Relaxed structures from a DFT study of N on O's site next to interstitial Na in SiO2 (P3221)

They can include metastable forms, forms that only their symmetry keeps from distorting, and reference structures, such as a clean host or a free molecule. Many lattices were held, and may come from another functional. Learned potentials proposed many of the starting structures, and made any amorphous part.

A supercell with the defect (1 N, 1 Na, 95 O and 48 Si atoms), relaxed in r2SCAN:
145
Lattice="-12.2981 4.2602 0 -2.4596 -12.7805 0 7.3788 4.2602 10.8321" pbc="T T T"
Si -6.107 -10.48 0.028
Si -8.527 -6.263 0.005
Si -3.606 -6.23 0.035
Si -1.362 -2.213 0.041
Si -11.02 -2.045 0.009
Si -6.092 -1.99 0
O -4.649 -10.209 0.614
O -7.044 -6.036 0.601
O -11.832 -5.835 0.641
O -9.56 -1.796 0.647
O -12.173 2.426 0.589
O -2.153 -5.958 0.685
O -4.635 -1.755 0.658
O -7.11 2.446 0.722
N -2.095 -11.066 0.973
O -9.648 1.815 1.007
O -9.474 -6.778 1.212
O -4.604 -6.73 1.208
O -12.014 -2.552 1.177
O -7.088 -2.502 1.162
O -4.632 1.806 1.211
O -2.265 -2.698 1.262
Si -3.533 -10.78 1.686
Si -11.072 1.987 1.724
Si -10.95 -6.491 1.817
Si -6.092 -6.547 1.805
Si -1.165 -6.532 1.832
Si -8.548 -2.283 1.808
Si -3.712 -2.301 1.869
Si -6.081 1.989 1.877
O -1.738 0.605 2.263
O -11.558 -7.881 2.376
O -6.631 -7.942 2.409
O -11.496 0.58 2.385
O -1.751 -7.892 2.452
O -9.038 -3.673 2.46
O -4.318 -3.645 2.493
O -6.558 0.587 2.524
O 1.306 -1.138 2.862
O -3.573 -9.728 2.954
O -6.109 -5.464 3.012
O -1.034 -5.438 3.019
O -8.485 -1.154 2.964
O -3.546 -1.168 2.999
O -6.046 3.122 3.034
O -10.862 -5.455 3.061
Si -2.572 0.028 3.502
Si -10.057 4.269 3.516
Si -2.674 -8.566 3.598
Si -7.529 -8.517 3.627
Si -0.087 -4.274 3.604
Si -7.552 -0.028 3.642
Si -9.951 -4.27 3.653
Si -5.195 -4.311 3.668
O -0.996 -3.091 4.21
O -8.501 1.129 4.239
O 1.288 1.118 4.188
O -3.5 1.16 4.179
O -3.625 -7.445 4.285
O -8.406 -7.34 4.3
O -10.876 -3.103 4.274
O -6.129 -3.191 4.351
O -1.559 -0.548 4.631
O -9.126 3.632 4.684
O -1.701 -9.148 4.758
O -4.199 -4.927 4.78
O 0.877 -4.857 4.771
O -9.007 -4.835 4.84
O -6.681 -0.671 4.841
O -4.108 3.652 4.774
Si -1.06 -1.915 5.315
Si -3.646 -6.299 5.423
Si 1.34 -6.253 5.442
Si -3.591 2.242 5.367
Si 1.276 2.23 5.357
Si -8.554 2.289 5.366
Si -8.495 -6.229 5.467
Si -6.126 -2.039 5.486
O 2.772 2.407 5.939
O -2.166 -6.05 6.011
O -4.633 -1.783 6.039
O 0.383 -1.698 6
O -7.075 2.567 5.958
O -2.159 2.475 6.067
O -7.059 -5.96 6.153
O -9.532 -1.818 6.183
O -2.088 -2.369 6.466
O -4.637 1.692 6.473
O 0.298 -6.742 6.571
O 2.799 -2.464 6.586
O 0.318 1.75 6.571
O -7.06 6.048 6.618
O -4.605 -6.741 6.656
O -7.07 -2.534 6.705
Si -3.534 -2.227 7.135
Si -6.087 1.992 7.106
Si -1.169 -6.516 7.193
Si 1.324 -2.234 7.201
Si -1.139 1.987 7.22
Si 3.732 1.99 7.161
Si -6.042 -6.435 7.314
Si -8.522 -2.274 7.356
O -3.906 -3.691 7.719
O -6.704 0.646 7.732
O -1.655 -7.908 7.847
O 0.755 -3.613 7.824
O -1.641 0.607 7.882
O 3.249 0.629 7.873
O -4.139 5.013 8.017
O 3.304 -7.909 8.105
O 3.684 3.199 8.243
O -1.125 -5.376 8.338
O -3.504 -1.156 8.341
O -5.94 3.088 8.28
O -5.92 -5.249 8.438
O 1.373 -1.135 8.385
O -1.076 3.12 8.373
O 3.875 -5.411 8.508
Si -0.184 -4.237 8.989
Si -4.82 -4.145 8.955
Si -2.6 -0.011 9.028
Si 2.304 0.01 9.032
Si -7.472 0.055 9.03
Si -5.096 4.216 9.04
Si -0.14 4.267 9.007
Si 2.144 -8.557 9.056
O -5.644 -2.894 9.542
O -1.119 -3.095 9.642
O -3.556 1.133 9.645
O -1.064 5.435 9.624
O 1.273 -7.394 9.725
O 3.876 -3.083 9.702
O 1.366 1.165 9.657
O -6.174 5.223 9.701
O -3.96 -4.812 10.141
Na -7.381 -4.12 10.14
O -6.372 -0.443 10.092
O 0.73 -4.871 10.156
O -1.687 -0.613 10.218
O 3.229 -0.597 10.211
O 5.424 3.409 10.21
O -4.18 3.603 10.216
O 0.772 3.66 10.198
Si -5.925 -1.838 10.822
Si -1.133 6.541 10.797
